Relaxed structures: Pm-3m NdCd(110) on P213 CoSi(110)

4 cells of NdCd(110) on 3 of CoSi(110), with [001] along [1-11]; the film is strained by −0.9% and −0.9% in the plane and +1.0% along its normal. The learned potential PET-MAD placed the film on the substrate, for up to three pairs of terminations. DFT then relaxed up to 6 Å on each side of the interface, with the rest of the substrate held and the rest of the film rigid, and the same atoms of each slab alone.

The interface (20 Cd, 48 Co, 20 Nd and 48 Si atoms), relaxed in r2SCAN+rVV10:
136
Lattice="4.3759 6.1884 0 -8.7518 6.1884 0 0 0 38.4" pbc="T T F"
Si -6.101 6.063 6.635
Si -1.725 6.063 6.635
Si 2.651 6.063 6.635
Si -2.636 3.649 7.192
Si 1.74 3.649 7.192
Co -3.891 5.526 7.208
Co 0.485 5.526 7.208
Si -2.636 9.838 7.192
Co -3.891 11.714 7.208
Co -0.487 3.165 7.851
Co -4.863 9.353 7.851
Co -0.487 9.353 7.851
Co -7.006 7.715 8.022
Co -2.63 7.715 8.022
Co 1.746 7.715 8.022
Si -0.402 1.011 8.527
Si -4.778 7.2 8.527
Si -0.402 7.2 8.527
Co -6.1 5.308 8.769
Co -1.724 5.308 8.769
Co 2.652 5.308 8.769
Si -3.966 4.651 9.28
Si 0.41 4.651 9.28
Si -3.966 10.839 9.28
Si -1.781 3.07 9.644
Si -6.157 9.258 9.644
Si -1.781 9.258 9.644
Co 0.465 2.43 10.24
Si -6.975 6.781 10.216
Si -2.599 6.781 10.216
Si 1.777 6.781 10.216
Co -3.911 8.618 10.24
Co 0.465 8.618 10.24
Co -4.842 6.191 10.889
Co -0.467 6.191 10.889
Co 3.909 6.191 10.889
Co -2.65 4.641 11.136
Co 1.726 4.641 11.136
Co -2.649 10.829 11.136
Co -1.725 2.203 11.775
Si -4.786 4.063 11.763
Si -0.41 4.063 11.763
Co -6.1 8.391 11.775
Co -1.724 8.391 11.775
Si -4.786 10.252 11.763
Si 0.41 1.547 12.339
Si -3.966 7.736 12.339
Si 0.41 7.736 12.339
Si -6.154 6.188 12.727
Si -1.778 6.188 12.727
Si 2.598 6.188 12.727
Si -2.599 3.666 13.328
Si 1.771 3.669 13.332
Co -3.916 5.542 13.308
Co 0.462 5.538 13.327
Si -2.606 9.857 13.322
Co -3.916 11.727 13.312
Co -0.457 9.28 13.945
Co -0.456 3.094 13.951
Co -4.838 9.279 13.955
Co -7.025 7.727 14.218
Co -2.65 7.731 14.212
Co 1.723 7.724 14.215
Si -0.425 0.956 14.845
Co -6.098 5.299 14.867
Co -1.714 5.297 14.852
Co 2.622 5.29 14.875
Si -4.786 7.156 14.862
Si -0.411 7.152 14.88
Si -3.971 4.66 15.416
Si -3.964 10.847 15.433
Si 0.396 4.661 15.478
Si -1.757 3.072 15.829
Si -6.177 9.291 15.831
Si -1.765 9.316 15.803
Co -3.9 8.662 16.332
Co 0.449 2.421 16.367
Co 0.485 8.626 16.365
Si -6.944 6.732 16.454
Si -2.599 6.717 16.476
Si 1.772 6.722 16.55
Co 3.892 6.139 17.017
Co -4.807 6.224 17.102
Co -0.464 6.234 17.145
Co -2.702 4.591 17.211
Co 1.65 4.569 17.347
Co -2.681 10.789 17.319
Co -1.695 8.358 17.841
Si -4.815 4.109 17.948
Co -6.118 8.365 17.943
Si -4.825 10.231 17.899
Co -1.673 2.225 17.976
Si -0.508 4.152 18.01
Si 0.454 1.403 18.364
Si -3.886 7.896 18.412
Si 0.482 7.882 18.497
Nd -3.071 5.588 19.875
Cd -6.398 6.249 19.907
Nd 3.19 5.915 20.055
Nd -1.69 9.207 20.428
Cd -0.048 6.106 20.455
Cd -2.516 2.579 20.636
Nd 0.736 3.038 20.555
Cd -4.876 8.902 20.63
Cd -4.436 4.48 22.997
Cd -2.681 7.216 22.97
Cd -0.499 1.067 23.064
Nd -1.243 4.263 23.124
Cd 2.119 4.511 23.096
Nd -5.927 7.377 23.091
Nd -3.417 10.455 23.123
Nd 0.599 7.46 23.177
Cd -2.48 2.781 25.816
Nd 0.802 2.781 25.816
Cd -6.856 5.875 25.816
Nd -3.574 5.876 25.816
Cd -0.292 5.875 25.816
Nd 2.99 5.875 25.816
Cd -4.668 8.97 25.816
Nd -1.386 8.97 25.816
Nd -1.386 4.317 28.524
Nd -5.762 7.411 28.524
Nd 0.802 7.411 28.524
Nd -3.574 10.506 28.524
Cd -0.289 1.232 28.884
Cd -4.665 4.326 28.884
Cd 1.899 4.326 28.884
Cd -2.477 7.42 28.884
Cd -2.468 2.771 31.234
Cd -6.843 5.865 31.234
Cd -0.28 5.865 31.234
Cd -4.655 8.959 31.234
Nd 0.815 2.77 31.586
Nd -3.561 5.864 31.586
Nd 3.003 5.864 31.586
Nd -1.373 8.958 31.586

The strained slab of Pm-3m NdCd(110) alone (20 Cd and 20 Nd atoms), relaxed in r2SCAN+rVV10:
40
Lattice="4.3759 6.1884 0 -8.7518 6.1884 0 0 0 25.6" pbc="T T F"
Cd -2.356 2.529 7.422
Nd -3.279 5.682 7.362
Nd 3.285 5.681 7.363
Cd -6.563 5.862 7.422
Cd 0.001 5.862 7.422
Cd -4.544 8.718 7.421
Nd 0.923 2.711 7.511
Nd -1.265 8.899 7.511
Cd -0.322 1.037 10.061
Nd -1.18 4.198 10.061
Cd -4.477 4.442 10.062
Cd 2.086 4.441 10.062
Cd -2.51 7.226 10.061
Nd -5.778 7.449 10.113
Nd 0.785 7.449 10.112
Nd -3.368 10.386 10.062
Cd -2.334 2.694 12.802
Nd 0.948 2.694 12.802
Cd -6.71 5.789 12.802
Nd -3.428 5.789 12.802
Cd -0.146 5.789 12.802
Nd 3.136 5.789 12.802
Cd -4.522 8.883 12.802
Nd -1.24 8.883 12.802
Nd -1.24 4.23 15.511
Nd -5.616 7.324 15.511
Nd 0.948 7.324 15.511
Nd -3.428 10.419 15.511
Cd -0.143 1.145 15.871
Cd -4.519 4.239 15.871
Cd 2.045 4.239 15.871
Cd -2.331 7.333 15.871
Cd -2.322 2.684 18.221
Cd -6.697 5.778 18.221
Cd -0.134 5.778 18.221
Cd -4.51 8.872 18.221
Nd 0.96 2.683 18.573
Nd -3.416 5.777 18.573
Nd 3.148 5.777 18.573
Nd -1.228 8.871 18.573
